Relaxed structures from a DFT study of interstitial O near the interface of Al2O3 on GaN(0001)

They can include metastable forms and reference structures, such as a clean host or a free molecule. Learned potentials proposed many of the starting structures, and made any amorphous part.

A periodic cell (Al104Ga150H8N150O159, charge -2), relaxed in HSE06:
571
Lattice="11.037 11.47 0 -11.92 11.47 0 -0.3313 -0.3754 23.6772" pbc="T T T"
N -3.602 5.516 0.041
N 3.008 12.392 0.019
N 5.169 14.737 0.018
N 0.341 21.56 0.035
N 2.532 3.989 0.079
N -0.51 4.797 0.07
N -4.495 8.566 0.138
N 0.819 10.138 0.118
N -3.158 13.922 0.12
N 8.305 13.934 0.116
N 2.085 15.504 0.121
N -0.958 16.264 0.14
N -4.045 16.96 0.064
N 0.337 1.686 0.188
N 4.758 6.251 0.185
N 1.697 7.072 0.244
N -1.394 7.851 0.242
N 6.971 8.547 0.164
N -7.57 9.371 0.184
N 3.911 9.371 0.159
N -5.368 11.641 0.228
N 6.1 11.653 0.244
N -0.088 13.18 0.22
N 4.313 17.755 0.172
N -2.29 10.893 0.265
N 9.145 10.885 0.281
N 1.242 18.545 0.268
N -1.874 19.301 0.302
Ga -0.994 3.029 0.741
Ga -8.939 10.625 0.736
Ga -6.757 12.943 0.676
Ga 4.737 12.979 0.695
Ga -9.763 13.657 0.702
Ga 1.735 13.685 0.727
Ga -4.552 15.199 0.679
Ga 6.932 15.226 0.676
Ga 1.229 5.249 0.767
Ga -1.873 6.021 0.758
Ga -4.911 6.763 0.759
Ga 3.496 7.584 0.8
Ga 0.366 8.376 0.828
Ga -5.801 9.827 0.814
Ga 5.668 9.829 0.807
Ga 2.59 10.653 0.761
Ga -0.5 11.369 0.833
Ga -3.602 12.192 0.838
Ga -1.432 14.488 0.782
Ga -7.608 15.932 0.752
Ga 3.882 15.959 0.764
Ga 0.782 16.73 0.826
Ga -2.338 17.475 0.816
Ga -5.359 18.216 0.777
Ga 3.043 19.053 0.819
Ga -0.103 19.835 0.838
Ga -0.967 22.811 0.788
Ga -2.764 9.083 0.853
Ga 8.683 9.083 0.89
Ga 7.862 12.209 0.85
N 2.113 2.201 2.673
N -0.97 2.982 2.703
N 4.309 4.487 2.715
N 1.235 5.269 2.72
N -1.853 6.029 2.722
N -4.944 6.798 2.722
N 6.535 6.788 2.74
N 3.445 7.571 2.747
N -8.941 10.626 2.705
N 2.559 10.636 2.727
N 10.951 11.38 2.737
N -6.734 12.911 2.667
N 4.755 12.926 2.687
N 1.677 13.686 2.699
N -1.414 14.451 2.736
N -4.521 15.196 2.683
N 6.966 15.211 2.68
N 3.87 15.974 2.729
N 0.364 8.343 2.765
N -2.745 9.098 2.784
N 8.724 9.096 2.815
N -5.828 9.861 2.753
N 5.654 9.861 2.756
N -0.521 11.392 2.765
N -3.626 12.162 2.77
N 7.851 12.17 2.781
N 0.785 16.745 2.766
N -2.305 17.489 2.767
N 2.995 19.042 2.758
N -0.089 19.809 2.774
Ga 2.547 3.979 3.349
Ga -3.625 5.513 3.339
Ga -8.489 12.408 3.343
Ga -6.279 14.685 3.334
Ga 5.209 14.7 3.337
Ga 0.351 1.705 3.352
Ga -0.53 4.759 3.361
Ga 4.763 6.274 3.351
Ga 1.681 7.048 3.377
Ga -1.411 7.811 3.374
Ga -4.514 8.577 3.386
Ga 6.955 8.573 3.404
Ga -7.609 9.366 3.366
Ga 3.88 9.362 3.372
Ga 0.809 10.124 3.4
Ga -2.295 10.888 3.395
Ga 9.179 10.89 3.4
Ga -5.407 11.658 3.363
Ga 6.072 11.66 3.37
Ga 3.001 12.42 3.358
Ga -0.081 13.183 3.378
Ga -3.189 13.953 3.374
Ga 8.295 13.964 3.364
Ga 2.112 15.46 3.374
Ga -0.978 16.226 3.403
Ga -4.079 16.969 3.365
Ga 4.327 17.757 3.356
Ga 1.231 18.526 3.401
Ga -1.862 19.279 3.396
Ga 0.351 21.592 3.402
N 0.347 1.697 5.314
N -2.733 2.474 5.324
N 2.538 3.982 5.308
N -0.534 4.75 5.315
N -3.629 5.524 5.292
N 4.758 6.287 5.306
N 1.667 7.044 5.328
N -1.417 7.813 5.325
N -4.516 8.595 5.328
N -7.618 9.364 5.317
N 3.87 9.361 5.324
N 0.789 10.115 5.344
N -2.294 10.888 5.339
N -5.403 11.655 5.315
N 6.077 11.654 5.322
N -8.499 12.409 5.305
N 2.984 12.416 5.317
N -0.092 13.171 5.332
N -3.18 13.939 5.332
N -6.281 14.693 5.297
N 5.204 14.7 5.299
N 2.097 15.459 5.332
N -4.074 16.985 5.317
N 4.316 17.768 5.309
N 1.218 18.519 5.347
N -1.86 19.28 5.346
N 0.339 21.582 5.348
N 6.962 8.589 5.351
N 9.183 10.885 5.35
N -0.98 16.22 5.355
Ga -4.067 3.746 5.941
Ga 4.308 4.499 5.927
Ga -1.865 6.021 5.941
Ga -4.946 6.801 5.935
Ga -8.05 7.575 5.949
Ga 3.436 7.57 5.941
Ga 3.874 15.977 5.926
Ga -0.091 -0.076 5.995
Ga 2.101 2.206 5.976
Ga -0.966 2.971 5.977
Ga 1.222 5.259 5.97
Ga 6.525 6.794 5.95
Ga 0.347 8.327 5.969
Ga -2.739 9.1 5.955
Ga 8.741 9.095 5.975
Ga -5.85 9.871 5.952
Ga 5.633 9.874 5.967
Ga -8.938 10.634 5.979
Ga 2.55 10.635 5.978
Ga -0.53 11.391 5.992
Ga -3.632 12.15 5.966
Ga 7.845 12.158 5.965
Ga -6.737 12.918 5.952
Ga 4.748 12.923 5.956
Ga 1.662 13.676 5.991
Ga -1.413 14.433 5.994
Ga -4.518 15.206 5.954
Ga 0.781 16.736 5.995
Ga -2.313 17.495 5.971
Ga -0.101 19.798 5.992
N 2.09 2.207 7.939
N -0.957 2.961 7.939
N -4.064 3.746 7.887
N 4.298 4.51 7.872
N 1.21 5.255 7.931
N -1.875 6.01 7.882
N -4.944 6.817 7.875
N 6.533 6.81 7.895
N -8.065 7.58 7.893
N 3.433 7.578 7.884
N 0.343 8.32 7.918
N -2.736 9.107 7.896
N 8.757 9.092 7.923
N -5.865 9.881 7.897
N 5.625 9.886 7.916
N -8.955 10.635 7.929
N 2.537 10.637 7.925
N -0.523 11.381 7.945
N -3.632 12.136 7.918
N 7.843 12.145 7.92
N -6.753 12.919 7.9
N 4.73 12.923 7.903
N -4.516 15.206 7.901
N 3.865 15.985 7.867
N -2.319 17.491 7.918
N -0.105 19.789 7.943
N -0.082 -0.086 7.952
N 1.647 13.673 7.953
N -1.406 14.417 7.955
N 0.767 16.735 7.963
Ga -2.74 2.464 8.533
Ga -3.638 5.536 8.544
Ga -6.718 6.309 8.476
Ga 4.758 6.296 8.492
Ga 1.679 7.046 8.533
Ga -1.441 7.789 8.518
Ga -4.517 8.618 8.502
Ga 6.969 8.614 8.513
Ga -7.63 9.363 8.549
Ga -3.194 13.92 8.544
Ga -6.299 14.706 8.509
Ga 5.195 14.711 8.493
Ga 2.124 15.456 8.549
Ga 0.346 1.678 8.641
Ga 2.553 3.987 8.562
Ga -0.571 4.762 8.587
Ga 3.855 9.362 8.55
Ga -10.699 10.09 8.617
Ga 0.789 10.096 8.598
Ga -2.283 10.879 8.587
Ga 9.186 10.883 8.575
Ga -5.416 11.665 8.553
Ga 6.062 11.676 8.573
Ga -8.51 12.409 8.595
Ga 2.978 12.409 8.601
Ga -1.022 16.218 8.584
Ga -4.084 16.993 8.556
Ga 1.227 18.533 8.579
Ga -1.863 19.258 8.586
Ga -0.097 13.132 8.658
N -6.717 6.332 10.387
N 4.77 6.31 10.415
N -1.467 7.757 10.432
N -4.522 8.664 10.428
N 6.978 8.657 10.441
N -6.306 14.726 10.432
N 5.197 14.734 10.409
N -2.733 2.467 10.466
N 2.571 3.992 10.523
N -3.672 5.546 10.496
N 1.708 7.023 10.479
N -7.655 9.37 10.49
N 3.84 9.37 10.495
N -2.253 10.879 10.541
N 9.204 10.884 10.519
N -5.438 11.701 10.495
N 6.032 11.717 10.532
N -3.196 13.919 10.476
N 2.151 15.462 10.506
N -4.113 16.993 10.513
N -1.866 19.221 10.538
N 0.34 1.645 10.641
N -0.599 4.767 10.563
N -10.695 10.029 10.579
N 0.809 10.034 10.554
N -8.54 12.409 10.551
N 2.949 12.413 10.557
N -1.057 16.21 10.551
N 1.235 18.509 10.555
N -0.104 13.088 10.666
Ga -4.08 3.738 11.03
Ga 0.768 16.698 11.006
Ga -1.002 2.954 11.148
Ga 4.352 4.552 11.093
Ga 1.215 5.261 11.076
Ga -4.99 6.864 11.06
Ga 6.501 6.856 11.054
Ga -8.008 7.573 11.113
Ga 3.465 7.57 11.091
Ga 0.31 8.221 11.078
Ga -2.733 9.09 11.054
Ga 8.757 9.106 11.086
Ga -5.87 9.909 11.067
Ga 5.623 9.905 11.068
Ga -1.462 14.393 11.145
Ga -4.545 15.183 11.058
Ga 3.94 16.037 11.05
Ga 2.111 2.237 11.248
Ga -8.96 10.623 11.217
Ga 2.535 10.625 11.233
Ga -3.645 12.131 11.167
Ga 7.839 12.156 11.159
Ga -6.77 12.98 11.157
Ga 4.694 13.021 11.188
Ga 1.671 13.708 11.229
Ga -1.947 6.052 11.279
Ga -12.007 11.279 11.297
Ga -2.4 17.486 11.278
Ga -0.121 19.717 11.251
Ga -0.498 11.221 11.371
H -3.621 12.107 12.708
H 7.926 12.139 12.697
O 6.559 7.339 12.818
O -4.974 7.381 12.819
O 0.015 7.703 12.804
O 0.599 16.562 12.832
O 1.137 5.168 12.91
O -7.669 7.426 12.914
O 3.798 7.416 12.903
O -2.49 8.919 12.878
O 5.327 9.876 12.883
O -6.213 9.964 12.874
O -7.062 13.324 12.935
O 4.337 13.553 12.919
O -4.631 14.849 12.879
O 6.9 14.846 12.857
O 4.392 16.302 12.858
O -2.892 20.426 12.915
O 1.369 14.068 13.047
O -7.246 16.18 12.95
O 1.821 2.545 13.088
O -1.079 3.048 13.077
O -2.54 6.079 13.097
O -8.97 10.864 13.105
O 2.603 10.905 13.118
O -1.581 14.514 13.064
O -2.92 17.605 13.133
O -0.733 22.181 13.092
O -0.147 10.569 13.173
O -0.26 19.363 13.159
Al -3.426 7.637 13.657
Al 5.212 14.865 13.681
Al -3.819 19.135 13.661
Al 0.482 3.74 13.823
Al -6.275 8.339 13.818
Al 5.253 8.251 13.811
Al -6.356 14.731 13.754
Al -0.014 15.123 13.787
Al -2.738 2.887 13.855
Al -0.938 8.966 13.944
Al 4.182 10.732 13.948
Al -7.347 10.892 13.931
Al -3.235 14.363 13.894
Al 0.351 17.897 13.942
Al 3.905 5.991 13.979
Al 3.539 17.431 13.991
Al 0.756 6.599 14.052
Al -1.405 20.68 14.065
Al -10.403 11.147 14.318
Al 1.216 11.319 14.395
Al 2.364 14.142 14.532
Al -9.199 13.893 14.628
O 8.136 12.798 14.736
O -0.348 5.236 14.825
O -3.272 12.784 14.752
O -0.796 16.758 14.809
O 1.907 17.717 14.791
Al -2.239 5.71 14.908
O 2.372 6.149 14.911
O -4.602 8.619 14.851
O 6.922 8.566 14.853
Al -2.634 17.211 14.922
O 5.076 6.763 15.023
O 4.2 9.283 14.976
O -7.317 9.416 14.966
O -6.433 11.913 15.034
O 5.013 11.877 14.966
O -0.097 12.436 15.006
O 3.579 15.435 14.968
O -6.465 6.864 15.08
O -2.136 7.567 15.051
O 0.322 8.027 15.064
O -7.838 14.999 15.05
O -2.324 19.091 15.109
O 0.326 0.784 15.157
O -2.576 3.977 15.178
O -1.978 10.184 15.178
O 9.364 10.219 15.201
O 2.569 12.556 15.212
O -5.276 14.414 15.22
O 6.075 14.455 15.227
O -2.959 15.478 15.189
Al -1.769 11.928 15.338
O -8.957 12.233 15.266
O 0.204 21.117 15.251
O 1.245 3.164 15.422
Al 9.609 11.939 15.363
O 0.836 14.78 15.382
O -4.064 5.887 15.649
Al -4.912 12.599 15.578
Al 6.489 12.619 15.562
O -4.424 17.385 15.686
O 1.419 10.336 15.791
Al -3.49 9.582 15.883
Al 7.887 9.608 15.946
Al -5.025 7.313 16.123
Al 6.428 7.285 16.13
Al -4.078 4.193 16.3
Al -4.463 15.657 16.303
Al 0.853 8.902 16.446
O -4.194 11.056 16.51
O 7.176 11.07 16.532
Al -7.444 12.29 16.522
Al 3.956 12.346 16.451
Al 1.911 17.982 16.538
Al -0.254 4.921 16.603
Al 0.188 13.437 16.593
Al -0.634 16.489 16.597
Al 0.508 1.899 16.651
Al 2.307 6.37 16.671
Al -7.461 9.144 16.657
Al 3.864 9.138 16.665
Al 3.894 15.556 16.728
Al -7.57 15.38 16.772
O -1.254 1.315 16.872
O -1.815 5.763 16.878
O -8.972 8.239 16.863
O -1.551 12.794 16.863
Al 0.474 20.614 16.914
Al -1.926 7.549 17.038
O 2.425 8.12 17.029
O -2.22 17.283 16.972
O 0.26 17.896 16.974
Al -2.349 19.068 17.029
O 7.913 8.249 17.093
O -3.562 8.267 17.093
O -5.762 12.858 17.203
O 5.628 12.886 17.158
O 3.381 13.958 17.246
O 0.722 6.127 17.286
O 5.21 8.016 17.333
O -0.718 8.865 17.346
O -6.205 8.05 17.355
O 3.899 10.764 17.41
O -8.104 13.792 17.358
O -5.984 15.929 17.394
O 5.464 16.031 17.41
O -0.191 3.42 17.521
O 3.282 5.153 17.495
O -7.519 10.733 17.473
O -0.563 14.979 17.501
O 2.791 16.775 17.462
O -1.204 20.365 17.458
O -3.03 3.771 17.775
O -3.407 15.245 17.776
Al -1.976 2.401 18.037
Al -4.727 11.794 18.042
Al -2.296 13.908 17.991
Al 6.576 11.792 18.064
O -10.541 12.812 18.123
O 1.089 12.954 18.121
O -9.969 9.865 18.493
Al -2.436 5.296 18.692
O -3.389 12.625 18.732
Al -2.85 16.789 18.695
O 7.948 12.602 18.755
O -1.824 7.066 18.909
Al 2.854 13.881 18.925
Al -1.081 9.383 19.001
O 1.957 10.06 19.015
O -2.235 18.687 19.021
Al 5.078 7.628 19.064
Al -6.418 7.7 19.075
Al -8.532 13.789 19.073
O -5.527 10.753 19.227
O 5.758 10.75 19.226
Al -10.465 11.439 19.228
Al -5.993 16.078 19.214
Al 5.436 16.133 19.227
Al -1.724 20.727 19.158
O -2.705 10.099 19.338
Al 3.783 10.58 19.313
O -0.545 11.06 19.271
Al 1.15 11.582 19.297
O 1.675 15.211 19.343
Al 0.287 3.35 19.376
O 2.138 3.608 19.378
Al 2.957 5.267 19.42
O -7.748 8.828 19.445
O 8.6 10.088 19.399
Al -7.367 10.652 19.357
Al -0.129 14.935 19.384
Al 2.479 16.836 19.398
O -1.142 22.438 19.377
O -1 2.125 19.533
O -0.802 4.843 19.498
O -6.835 6.045 19.477
O 4.701 5.953 19.47
O -1.346 13.662 19.517
O -1.207 16.423 19.461
O 1.223 18.144 19.487
Al -0.153 6.588 19.642
O 1.756 6.578 19.592
O 3.785 8.666 19.599
O -8.539 12.054 19.604
O -3.953 5.179 19.728
Al 1.942 8.407 19.706
Al 9.32 11.912 19.677
Al -2.015 11.967 19.658
O 2.949 12.261 19.687
O -7.052 14.709 19.718
O 4.337 14.8 19.698
O -4.357 16.639 19.724
Al 1.478 19.939 19.661
O 0.119 8.395 19.826
Al -4.288 9.655 19.823
Al -0.642 18.132 19.815
O -4.973 8.093 19.934
O 6.497 8.069 19.949
Al 6.992 9.709 19.88
O -0.352 19.97 20.108
O -10.356 11.195 21.147
O 0.539 3.537 21.314
O 3.1 5.052 21.333
O -7.481 10.631 21.328
O 3.864 10.634 21.321
O 1.07 11.379 21.285
O 0.109 15.1 21.331
O 2.586 16.651 21.332
O -2.558 12.092 21.399
O 8.81 12.076 21.422
O -5.163 13.533 21.386
O 6.27 13.591 21.374
O -0.652 6.313 21.475
O -9.446 8.68 21.478
O 1.928 8.672 21.539
O -8.493 13.724 21.544
O -2.524 3.852 21.592
Al -3.862 5.137 21.649
O -4.138 9.73 21.598
Al -6.647 14.398 21.6
Al 4.786 14.448 21.576
O -2.939 15.315 21.607
O -6.078 16.214 21.578
O 5.366 16.269 21.562
O -1.144 17.782 21.566
O -3.408 6.931 21.716
O -1.312 9.29 21.724
O 7.169 9.758 21.655
Al -8.757 11.908 21.669
Al 2.731 12.009 21.7
O 2.993 13.838 21.663
Al -4.297 16.586 21.669
O -3.905 18.375 21.746
Al -0.858 4.522 21.815
O 4.83 7.613 21.803
O -6.627 7.669 21.754
O -1.932 20.719 21.751
Al 0.008 21.064 21.759
Al 2.235 3.596 21.861
Al 6.615 8.05 21.889
Al -4.807 8.071 21.873
Al 3.625 8.988 21.94
Al 0.528 9.752 21.887
Al -3.541 13.587 21.906
Al 7.89 13.608 21.9
Al 1.798 15.155 21.909
Al -1.299 15.989 21.928
Al 4.504 5.867 21.993
Al -7.811 9.012 22.001
Al 4.042 17.394 21.979
Al -1.765 7.527 22.074
Al -2.633 10.467 22.118
Al 8.71 10.456 22.135
Al -2.301 18.984 22.151
H -0.008 1.293 22.846
H 1.347 6.744 22.902
H -5.668 11.247 22.886
H 5.796 11.255 22.901
H -0.419 12.768 22.878
H 0.905 18.186 22.927
N -8.826 11.976 23.653
N -6.652 14.324 23.669
